Relaxed structures: Fd-3m LaRh2(110) on Fm-3m TiN(100)

2 cells of LaRh2(110) on 9 of TiN(100), with [1-12] along [011]; the film is strained by +1.9% and −3.9% in the plane and +1.5% along its normal. The learned potential PET-MAD placed the film on the substrate, for up to three pairs of terminations. DFT then relaxed up to 6 Å on each side of the interface, with the rest of the substrate held and the rest of the film rigid, and the same atoms of each slab alone.

The interface (20 La, 54 N, 40 Rh and 54 Ti atoms), relaxed in r2SCAN+rVV10:
168
Lattice="-8.9787 0 0 -2.9929 -8.9787 0 0 0 38.4" pbc="T T F"
N -8.977 -5.986 6.782
N -5.984 -5.986 6.782
N -2.992 -5.986 6.782
N -8.977 -2.993 6.782
N -5.984 -2.993 6.782
N -2.992 -2.993 6.782
N -8.977 0 6.782
N -5.984 0 6.782
N -2.991 0 6.782
Ti -10.475 -7.485 6.965
Ti -7.482 -7.485 6.965
Ti -4.489 -7.485 6.965
Ti -7.482 -4.492 6.965
Ti -4.489 -4.492 6.965
Ti -1.496 -4.492 6.965
Ti -7.482 -1.499 6.965
Ti -4.489 -1.499 6.965
Ti -1.496 -1.499 6.965
N -10.475 -7.484 8.946
N -7.482 -7.484 8.946
N -4.49 -7.484 8.946
N -7.482 -4.491 8.946
N -4.49 -4.491 8.946
N -1.497 -4.491 8.946
N -7.483 -1.498 8.946
N -4.49 -1.498 8.946
N -1.497 -1.498 8.946
Ti -8.981 -5.988 8.966
Ti -5.988 -5.988 8.966
Ti -2.995 -5.988 8.966
Ti -8.981 -2.995 8.966
Ti -5.988 -2.995 8.966
Ti -2.995 -2.995 8.966
Ti -5.988 -0.002 8.966
Ti -2.995 -0.002 8.966
Ti -0.002 -0.002 8.966
Ti -10.478 -7.482 11.046
Ti -7.485 -7.482 11.046
Ti -4.492 -7.482 11.046
Ti -7.485 -4.49 11.046
Ti -4.492 -4.49 11.046
Ti -1.499 -4.49 11.046
Ti -7.485 -1.497 11.046
Ti -4.492 -1.497 11.046
Ti -1.499 -1.497 11.046
N -8.979 -5.987 11.075
N -5.986 -5.987 11.075
N -2.993 -5.987 11.075
N -8.979 -2.994 11.075
N -5.986 -2.994 11.075
N -2.993 -2.994 11.075
N -5.986 -0.001 11.075
N -2.993 -0.001 11.075
N -0.001 -0.001 11.075
N -10.477 -7.483 13.138
N -7.484 -4.49 13.148
N -1.499 -1.498 13.148
Ti -8.979 -8.966 13.192
Ti -5.982 -8.977 13.19
N -7.481 -7.481 13.157
N -4.493 -7.485 13.157
Ti -8.977 -5.977 13.18
Ti -5.992 -5.989 13.19
Ti -2.996 -6 13.192
N -4.491 -4.492 13.163
N -1.499 -4.49 13.162
Ti -8.98 -2.994 13.172
Ti -5.993 -2.994 13.18
Ti -2.989 -2.994 13.18
N -7.483 -1.499 13.162
N -4.491 -1.496 13.163
Ti -0.005 -0.012 13.18
Ti -10.477 -7.483 15.233
N -8.979 -8.975 15.325
Ti -7.487 -7.495 15.268
Ti -4.487 -7.472 15.268
N -8.977 -5.986 15.294
N -5.987 -5.989 15.307
N -2.996 -5.992 15.325
Ti -7.475 -4.483 15.267
Ti -4.49 -4.49 15.278
Ti -1.506 -4.496 15.266
N -8.98 -2.994 15.302
N -5.986 -2.997 15.313
N -2.995 -2.992 15.313
Ti -7.476 -1.493 15.266
Ti -4.492 -1.499 15.278
Ti -1.507 -1.506 15.267
N -2.995 0 15.306
N -0.005 -0.002 15.293
Ti -2.999 -8.968 17.323
N -10.477 -7.484 17.319
Ti -8.976 -6 17.325
N -4.474 -4.476 17.342
Ti -5.988 -2.993 17.344
Ti -2.994 -2.995 17.344
N -4.508 -1.512 17.342
Ti -5.957 -8.967 17.353
Ti -9.007 -8.945 17.366
Ti -6.018 -6.001 17.354
Ti -2.968 -6.022 17.366
N -7.485 -4.465 17.399
N -1.513 -4.48 17.354
Ti -8.98 -2.995 17.361
N -7.469 -1.508 17.352
N -1.496 -1.524 17.398
N -4.475 -7.529 17.497
N -7.499 -7.439 17.498
Rh -10.1 -4.904 19.337
Rh -4.894 -4.837 19.316
Rh -4.083 -1.158 19.316
Rh -7.857 -1.093 19.337
La -4.332 -7.769 20.273
La -7.639 -7.208 20.275
La -7.432 -3.748 20.458
La -1.543 -2.251 20.464
Rh -10.47 -7.491 20.58
Rh -3.007 -5.283 20.991
Rh -5.971 -0.729 20.993
Rh -4.483 -3 21.111
Rh -5.407 -5.368 21.925
Rh -9.594 -5.25 21.938
Rh -8.363 -0.748 21.937
Rh -3.571 -0.628 21.925
Rh -8.977 -3 23.341
La -8.924 -8.028 23.379
Rh -5.984 -7.489 23.369
La -3.047 -6.952 23.379
Rh -7.489 -5.273 23.408
La -2.902 -3.536 23.445
La -6.078 -2.466 23.444
Rh -1.489 -0.73 23.408
Rh -9.726 -5.243 24.752
Rh -5.239 -5.246 24.756
Rh -8.232 -0.757 24.756
Rh -3.741 -0.753 24.752
La -4.465 -8.072 26.126
Rh -10.47 -7.487 26.124
La -7.502 -6.907 26.125
Rh -2.993 -5.247 26.122
La -7.458 -3.583 26.126
Rh -4.485 -2.998 26.124
La -1.516 -2.418 26.125
Rh -5.986 -0.757 26.122
Rh -5.268 -5.251 27.501
Rh -9.695 -5.239 27.502
Rh -8.261 -0.761 27.501
Rh -3.709 -0.749 27.502
La -8.937 -8.07 28.776
La -3.027 -6.912 28.779
La -2.952 -3.581 28.776
La -6.019 -2.422 28.779
Rh -5.974 -7.49 28.931
Rh -8.967 -3.001 28.931
Rh -7.483 -5.251 28.972
Rh -1.497 -0.761 28.972
Rh -5.214 -5.273 30.241
Rh -9.751 -5.214 30.242
Rh -8.207 -0.784 30.241
Rh -3.765 -0.725 30.242
Rh -10.438 -7.503 31.384
Rh -4.452 -3.014 31.384
Rh -2.996 -5.282 31.518
Rh -5.988 -0.793 31.518
La -4.214 -7.912 31.648
La -7.733 -7.06 31.633
La -7.207 -3.423 31.648
La -1.747 -2.571 31.633

The strained slab of Fd-3m LaRh2(110) alone (20 La and 40 Rh atoms), relaxed in r2SCAN+rVV10:
60
Lattice="-8.9787 0 0 -2.9929 -8.9787 0 0 0 25.6" pbc="T T F"
Rh -5.415 -5.317 6.744
Rh -9.547 -5.176 6.746
Rh -8.409 -0.828 6.745
Rh -3.562 -0.686 6.745
La -4.339 -7.968 7.444
La -7.332 -3.478 7.445
La -7.627 -7.019 7.459
La -1.642 -2.53 7.455
Rh -2.993 -5.252 7.906
Rh -5.987 -0.763 7.906
Rh -10.472 -7.493 8.014
Rh -4.486 -3.004 8.014
Rh -5.244 -5.26 9.31
Rh -9.721 -5.235 9.31
Rh -8.238 -0.771 9.31
Rh -3.736 -0.746 9.31
La -8.925 -8.037 10.55
La -3.05 -6.952 10.546
Rh -7.483 -5.252 10.529
La -2.938 -3.547 10.549
La -6.043 -2.463 10.546
Rh -1.497 -0.762 10.529
Rh -5.984 -7.494 10.555
Rh -8.977 -3.004 10.555
Rh -5.239 -5.252 11.974
Rh -9.727 -5.248 11.97
Rh -8.232 -0.762 11.974
Rh -3.741 -0.759 11.97
La -4.466 -8.077 13.344
Rh -10.471 -7.492 13.342
La -7.503 -6.912 13.343
Rh -2.993 -5.252 13.34
La -7.459 -3.588 13.344
Rh -4.485 -3.003 13.342
La -1.517 -2.423 13.343
Rh -5.986 -0.763 13.34
Rh -5.268 -5.256 14.719
Rh -9.696 -5.244 14.72
Rh -8.261 -0.767 14.719
Rh -3.71 -0.754 14.72
La -8.938 -8.075 15.994
La -3.027 -6.917 15.998
La -2.952 -3.586 15.994
La -6.02 -2.428 15.998
Rh -5.974 -7.495 16.149
Rh -8.967 -3.006 16.149
Rh -7.484 -5.256 16.19
Rh -1.498 -0.767 16.19
Rh -5.215 -5.278 17.459
Rh -9.751 -5.219 17.46
Rh -8.208 -0.789 17.459
Rh -3.766 -0.73 17.46
Rh -10.438 -7.508 18.602
Rh -4.452 -3.019 18.602
Rh -2.996 -5.287 18.736
Rh -5.989 -0.798 18.736
La -4.215 -7.917 18.867
La -7.733 -7.065 18.852
La -7.208 -3.428 18.867
La -1.747 -2.576 18.852

The interface (20 La, 54 N, 40 Rh and 54 Ti atoms), relaxed in r2SCAN+rVV10:
168
Lattice="-8.9787 0 0 -2.9929 -8.9787 0 0 0 40.32" pbc="T T F"
N -8.977 -5.986 7.437
N -5.984 -5.986 7.437
N -2.992 -5.986 7.437
N -8.977 -2.993 7.437
N -5.984 -2.993 7.437
N -2.992 -2.993 7.437
N -8.977 0 7.437
N -5.984 0 7.437
N -2.991 0 7.437
Ti -10.475 -7.485 7.619
Ti -7.482 -7.485 7.619
Ti -4.489 -7.485 7.619
Ti -7.482 -4.492 7.619
Ti -4.489 -4.492 7.619
Ti -1.496 -4.492 7.619
Ti -7.482 -1.499 7.619
Ti -4.489 -1.499 7.619
Ti -1.496 -1.499 7.619
N -10.475 -7.484 9.6
N -7.482 -7.484 9.6
N -4.49 -7.484 9.6
Ti -8.981 -5.988 9.62
Ti -5.988 -5.988 9.62
Ti -2.995 -5.988 9.62
N -7.482 -4.491 9.6
N -4.49 -4.491 9.6
N -1.497 -4.491 9.6
Ti -8.981 -2.995 9.62
Ti -5.988 -2.995 9.62
Ti -2.995 -2.995 9.62
N -7.483 -1.498 9.6
N -4.49 -1.498 9.6
N -1.497 -1.498 9.6
Ti -5.988 -0.002 9.62
Ti -2.995 -0.002 9.62
Ti -0.002 -0.002 9.62
Ti -10.478 -7.482 11.7
Ti -7.485 -7.482 11.7
Ti -4.492 -7.482 11.7
N -8.979 -5.987 11.73
N -5.986 -5.987 11.73
N -2.993 -5.987 11.73
Ti -7.485 -4.49 11.7
Ti -4.492 -4.49 11.7
Ti -1.499 -4.49 11.7
N -8.979 -2.994 11.73
N -5.986 -2.994 11.73
N -2.993 -2.994 11.73
Ti -7.485 -1.497 11.7
Ti -4.492 -1.497 11.7
Ti -1.499 -1.497 11.7
N -5.986 -0.001 11.73
N -2.993 -0.001 11.73
N -0.001 -0.001 11.73
Ti -5.975 -8.973 13.836
N -10.478 -7.484 13.803
N -7.487 -7.49 13.807
N -4.496 -7.487 13.802
Ti -8.983 -5.986 13.829
Ti -5.985 -5.98 13.841
Ti -3.013 -6 13.839
N -7.49 -4.493 13.795
N -4.492 -4.49 13.804
N -1.5 -4.488 13.809
Ti -8.963 -2.975 13.827
Ti -3.003 -2.995 13.843
N -7.485 -1.5 13.814
N -4.49 -1.5 13.813
N -1.501 -1.499 13.825
Ti -6.001 -0.027 13.845
Ti -0.004 0 13.849
Ti -5.994 -3.008 13.856
Ti -10.474 -7.494 15.92
Ti -7.49 -7.5 15.898
Ti -4.521 -7.513 15.905
N -8.988 -5.996 15.947
N -3.005 -5.989 15.932
Ti -10.452 -4.46 15.9
Ti -7.511 -4.493 15.901
Ti -4.502 -4.492 15.925
Ti -7.509 -1.512 15.935
Ti -4.483 -1.482 15.942
Ti -1.496 -1.51 15.935
N -5.999 -0.012 15.946
N -5.992 -5.991 15.957
N -8.979 -2.987 15.992
N -5.994 -2.997 15.973
N -3.003 -2.998 15.953
N -2.999 -0.013 15.982
N -0.009 -0.005 15.978
N -7.498 -7.479 17.905
Ti -3.009 -6.015 17.919
N -10.481 -4.512 17.907
Ti -3.047 -8.918 18.018
Ti -8.967 -5.96 17.973
Ti -6.019 -5.993 17.989
N -7.5 -4.509 18.021
Ti -6.02 -3.077 17.983
Ti -3.03 -3.001 17.959
Ti -6.012 -0.041 17.958
Ti -5.94 -8.937 18.09
N -10.511 -7.472 18.107
N -4.491 -7.46 18.064
N -4.522 -4.514 18.127
Ti -8.943 -2.994 18.141
N -7.471 -1.489 18.147
N -4.479 -1.546 18.138
N -1.507 -1.492 18.085
Rh -7.805 -7.82 19.863
Rh -1.742 -4.264 19.882
Rh -1.246 -1.491 20.201
Rh -5.386 -7.997 20.781
La -7.376 -1.156 20.796
La -4.268 -5.15 20.871
Rh -8.38 -3.628 20.876
La -3.997 -1.648 20.872
La -10.127 -6.774 21.012
Rh -6.926 -5.769 21.178
Rh -3.294 -8.302 22.259
Rh -1.611 -3.557 22.345
Rh -6.199 -3.53 22.342
Rh -7.559 -8.11 22.393
Rh -9.905 -8.146 23.592
Rh -2.461 -5.878 23.585
Rh -3.894 -3.569 23.575
La -5.356 -6.44 23.749
La -8.46 -5.33 23.704
La -8.386 -1.983 23.728
Rh -5.385 -1.345 23.672
La -2.386 -0.813 23.654
Rh -3.134 -8.101 25.05
Rh -1.68 -3.678 25.034
Rh -6.126 -3.593 25.035
Rh -7.672 -8.116 25.055
Rh -5.402 -8.115 26.397
La -9.868 -6.451 26.401
Rh -6.894 -5.866 26.398
La -3.926 -5.286 26.399
Rh -8.395 -3.626 26.397
La -3.882 -1.962 26.401
Rh -0.908 -1.377 26.398
La -6.919 -0.797 26.399
Rh -7.674 -8.129 27.721
Rh -1.688 -3.639 27.721
Rh -3.133 -8.107 27.772
Rh -6.125 -3.618 27.772
La -5.331 -6.445 29.098
La -8.454 -5.34 29.148
La -8.324 -1.956 29.098
La -2.468 -0.851 29.148
Rh -9.891 -8.106 29.212
Rh -2.401 -5.867 29.205
Rh -3.905 -3.616 29.212
Rh -5.394 -1.378 29.205
Rh -7.604 -8.105 30.385
Rh -1.618 -3.615 30.385
Rh -3.148 -8.079 30.536
Rh -6.141 -3.589 30.536
Rh -6.907 -5.87 31.679
Rh -0.921 -1.381 31.679
Rh -5.397 -8.12 31.767
Rh -8.39 -3.631 31.767
La -4.143 -5.308 32.017
La -7.136 -0.819 32.017
La -9.696 -6.221 32.23
La -3.711 -1.731 32.23
Rh -7.929 -8.193 32.902
Rh -1.943 -3.704 32.902

The strained slab of Fd-3m LaRh2(110) alone (20 La and 40 Rh atoms), relaxed in r2SCAN+rVV10:
60
Lattice="-8.9787 0 0 -2.9929 -8.9787 0 0 0 26.88" pbc="T T F"
Rh -8.02 -8.133 6.912
Rh -2.038 -3.604 6.905
La -3.738 -1.717 7.567
La -9.759 -6.235 7.66
La -4.175 -5.292 7.935
La -7.153 -0.83 7.924
Rh -5.479 -8.156 8.037
Rh -8.476 -3.675 8.031
Rh -6.955 -5.889 8.213
Rh -0.955 -1.391 8.212
Rh -3.225 -8.064 9.32
Rh -6.222 -3.579 9.318
Rh -7.673 -8.14 9.46
Rh -1.691 -3.64 9.457
Rh -9.953 -8.13 10.607
Rh -3.971 -3.646 10.604
Rh -2.443 -5.884 10.661
La -8.49 -5.351 10.732
Rh -5.445 -1.399 10.661
La -2.52 -0.876 10.716
La -5.41 -6.466 10.767
La -8.405 -1.965 10.767
Rh -7.699 -8.144 12.088
Rh -3.19 -8.117 12.069
Rh -6.181 -3.628 12.072
Rh -1.715 -3.65 12.087
Rh -5.452 -8.135 13.454
La -9.917 -6.471 13.458
Rh -6.943 -5.886 13.455
La -3.975 -5.306 13.456
Rh -8.444 -3.646 13.454
La -3.931 -1.982 13.458
Rh -0.958 -1.397 13.455
La -6.968 -0.817 13.456
Rh -7.723 -8.149 14.778
Rh -3.182 -8.127 14.829
Rh -1.737 -3.659 14.778
Rh -6.175 -3.638 14.829
La -5.381 -6.465 16.156
La -8.503 -5.36 16.205
La -8.373 -1.976 16.156
La -2.518 -0.871 16.205
Rh -9.94 -8.126 16.269
Rh -2.45 -5.887 16.262
Rh -3.954 -3.636 16.269
Rh -5.443 -1.398 16.262
Rh -7.653 -8.125 17.442
Rh -1.667 -3.635 17.442
Rh -3.198 -8.099 17.593
Rh -6.19 -3.609 17.593
Rh -6.956 -5.89 18.736
Rh -0.97 -1.401 18.736
Rh -5.447 -8.14 18.825
Rh -8.44 -3.651 18.825
La -4.193 -5.328 19.074
La -7.186 -0.839 19.074
La -9.746 -6.241 19.287
La -3.76 -1.751 19.287
Rh -7.978 -8.213 19.959
Rh -1.993 -3.724 19.959

The interface (20 La, 54 N, 40 Rh and 54 Ti atoms), relaxed in r2SCAN+rVV10:
168
Lattice="-8.9787 0 0 -2.9929 -8.9787 0 0 0 38.4" pbc="T T F"
N -8.977 -5.986 6.625
N -5.984 -5.986 6.625
N -2.992 -5.986 6.625
N -8.977 -2.993 6.625
N -5.984 -2.993 6.625
N -2.992 -2.993 6.625
N -8.977 0 6.625
N -5.984 0 6.625
N -2.991 0 6.625
Ti -10.475 -7.485 6.807
Ti -7.482 -7.485 6.807
Ti -4.489 -7.485 6.807
Ti -7.482 -4.492 6.807
Ti -4.489 -4.492 6.807
Ti -1.496 -4.492 6.807
Ti -7.482 -1.499 6.807
Ti -4.489 -1.499 6.807
Ti -1.496 -1.499 6.807
N -10.475 -7.484 8.788
N -7.482 -7.484 8.788
N -4.49 -7.484 8.788
Ti -8.981 -5.988 8.808
Ti -5.988 -5.988 8.808
Ti -2.995 -5.988 8.808
N -7.482 -4.491 8.788
N -4.49 -4.491 8.788
N -1.497 -4.491 8.788
Ti -8.981 -2.995 8.808
Ti -5.988 -2.995 8.808
Ti -2.995 -2.995 8.808
N -7.483 -1.498 8.788
N -4.49 -1.498 8.788
N -1.497 -1.498 8.788
Ti -5.988 -0.002 8.808
Ti -2.995 -0.002 8.808
Ti -0.002 -0.002 8.808
Ti -10.478 -7.482 10.888
Ti -7.485 -7.482 10.888
Ti -4.492 -7.482 10.888
N -8.979 -5.987 10.918
N -5.986 -5.987 10.918
N -2.993 -5.987 10.918
Ti -7.485 -4.49 10.888
Ti -4.492 -4.49 10.888
Ti -1.499 -4.49 10.888
N -8.979 -2.994 10.918
N -5.986 -2.994 10.918
N -2.993 -2.994 10.918
Ti -7.485 -1.497 10.888
Ti -4.492 -1.497 10.888
Ti -1.499 -1.497 10.888
N -5.986 -0.001 10.918
N -2.993 -0.001 10.918
N -0.001 -0.001 10.918
N -10.475 -7.485 12.981
N -7.487 -7.487 12.984
N -4.49 -7.484 12.996
Ti -8.983 -5.992 13.026
Ti -5.987 -5.987 13.034
Ti -2.991 -5.981 13.027
N -7.484 -4.49 12.996
N -4.488 -4.486 12.985
N -1.499 -4.488 12.981
Ti -5.983 -2.991 13.043
Ti -2.994 -2.992 13.01
N -7.481 -1.497 13.006
N -4.491 -1.497 13.013
N -1.5 -1.498 13.006
Ti -5.987 -0.002 13.011
Ti -2.999 -0.004 13.043
Ti -8.976 -2.992 13.051
Ti -0.005 -0.003 13.051
Ti -10.471 -7.5 15.075
Ti -7.508 -7.504 15.083
Ti -4.479 -7.498 15.118
N -8.981 -5.989 15.125
N -5.987 -5.986 15.107
N -2.993 -5.983 15.125
Ti -7.495 -4.474 15.118
Ti -4.467 -4.469 15.084
Ti -1.503 -4.473 15.075
Ti -4.49 -1.496 15.122
N -5.988 -8.976 15.153
N -8.98 -2.989 15.154
N -5.986 -2.996 15.153
N -2.991 -2.986 15.153
Ti -7.479 -1.494 15.155
Ti -1.502 -1.499 15.155
N -5.991 -0.007 15.153
N -0.001 -0.005 15.153
Ti -9.033 -6.047 17.149
Ti -5.987 -5.986 17.052
Ti -2.94 -5.925 17.147
Ti -11.915 -8.891 17.154
Ti -6.059 -8.92 17.17
N -10.488 -7.483 17.172
N -7.473 -7.449 17.228
N -10.465 -4.49 17.173
N -4.5 -4.523 17.229
Ti -9.037 -3.081 17.156
Ti -5.915 -3.051 17.169
N -4.49 -1.497 17.242
Ti -8.964 -8.947 17.293
Ti -3.01 -3.025 17.294
N -7.488 -1.498 17.33
N -1.493 -1.494 17.329
N -4.49 -7.467 17.359
N -7.484 -4.505 17.359
Rh -4.489 -1.494 19.311
Rh -8.93 -8.091 19.674
Rh -3.034 -3.871 19.678
Rh -10.472 -5.981 19.756
La -4.44 -6.723 19.92
La -7.526 -5.241 19.92
La -7.317 -1.759 19.868
La -1.659 -1.226 19.866
Rh -6.806 -8.323 21.077
Rh -11.166 -8.184 21.067
Rh -9.775 -3.777 21.067
Rh -5.159 -3.639 21.078
Rh -4.49 -8.246 22.394
Rh -5.979 -5.981 22.427
Rh -7.473 -3.718 22.396
Rh -8.973 -1.492 22.425
La -8.949 -6.552 22.56
La -3.013 -5.412 22.56
La -3.017 -2.083 22.564
La -5.951 -0.901 22.562
Rh -11.21 -8.24 23.79
Rh -6.714 -8.212 23.819
Rh -5.247 -3.75 23.818
Rh -9.73 -3.722 23.792
Rh -8.975 -8.23 25.184
La -4.461 -6.566 25.188
Rh -10.466 -5.981 25.186
La -7.498 -5.401 25.186
Rh -2.989 -3.741 25.184
La -7.454 -2.077 25.188
Rh -4.481 -1.492 25.186
La -1.512 -0.911 25.186
Rh -11.219 -8.226 26.552
Rh -6.731 -8.23 26.556
Rh -9.724 -3.74 26.556
Rh -5.233 -3.737 26.552
Rh -4.486 -8.232 27.959
La -8.9 -6.525 27.983
Rh -5.976 -5.982 27.985
La -3.066 -5.437 27.985
Rh -7.479 -3.742 27.959
La -2.914 -2.036 27.983
Rh -8.969 -1.492 27.985
La -6.059 -0.947 27.985
Rh -11.252 -8.243 29.261
Rh -6.698 -8.208 29.259
Rh -5.266 -3.753 29.261
Rh -9.691 -3.718 29.259
Rh -10.469 -5.982 30.542
Rh -4.483 -1.493 30.542
Rh -8.978 -8.233 30.563
Rh -2.992 -3.743 30.563
La -4.325 -6.444 31.112
La -7.648 -5.515 31.117
La -7.318 -1.954 31.112
La -1.662 -1.026 31.117
Rh -11.35 -8.261 31.793
Rh -6.608 -8.179 31.792
Rh -5.364 -3.771 31.793
Rh -9.601 -3.689 31.792

The strained slab of Fd-3m LaRh2(110) alone (20 La and 40 Rh atoms), relaxed in r2SCAN+rVV10:
60
Lattice="-8.9787 0 0 -2.9929 -8.9787 0 0 0 25.6" pbc="T T F"
La -7.907 -5.441 6.748
La -4.388 -6.19 6.805
La -7.385 -1.772 6.818
La -1.912 -0.85 6.802
Rh -8.983 -7.797 6.867
Rh -2.986 -3.291 6.887
Rh -10.855 -5.81 7.021
Rh -4.886 -1.332 7.022
Rh -11.207 -8.239 8.15
Rh -5.219 -3.76 8.143
Rh -6.78 -8.149 8.169
Rh -9.767 -3.648 8.165
Rh -4.483 -8.204 9.4
Rh -7.476 -3.724 9.39
Rh -5.992 -5.968 9.476
Rh -8.986 -1.475 9.483
La -8.949 -6.525 9.642
La -2.97 -2.038 9.644
La -3.015 -5.403 9.665
La -6.021 -0.915 9.663
Rh -11.236 -8.238 10.881
Rh -6.702 -8.206 10.884
Rh -5.251 -3.753 10.878
Rh -9.692 -3.717 10.882
Rh -8.975 -8.22 12.274
La -4.461 -6.556 12.278
Rh -10.467 -5.971 12.275
La -7.498 -5.391 12.276
Rh -2.989 -3.73 12.274
La -7.454 -2.066 12.278
Rh -4.481 -1.481 12.275
La -1.512 -0.901 12.276
Rh -11.219 -8.216 13.642
Rh -6.731 -8.219 13.646
Rh -9.724 -3.73 13.646
Rh -5.233 -3.727 13.642
Rh -4.486 -8.221 15.049
Rh -7.479 -3.732 15.049
La -8.9 -6.515 15.073
Rh -5.976 -5.971 15.075
La -3.066 -5.426 15.075
La -2.915 -2.026 15.073
Rh -8.969 -1.482 15.075
La -6.059 -0.937 15.075
Rh -6.698 -8.197 16.349
Rh -9.691 -3.708 16.349
Rh -11.252 -8.233 16.351
Rh -5.266 -3.743 16.351
Rh -10.469 -5.972 17.631
Rh -4.483 -1.483 17.631
Rh -8.978 -8.223 17.653
Rh -2.992 -3.733 17.653
La -4.325 -6.434 18.202
La -7.648 -5.505 18.207
La -7.318 -1.944 18.202
La -1.662 -1.016 18.207
Rh -11.35 -8.25 18.883
Rh -6.608 -8.168 18.882
Rh -5.364 -3.761 18.883
Rh -9.601 -3.679 18.882
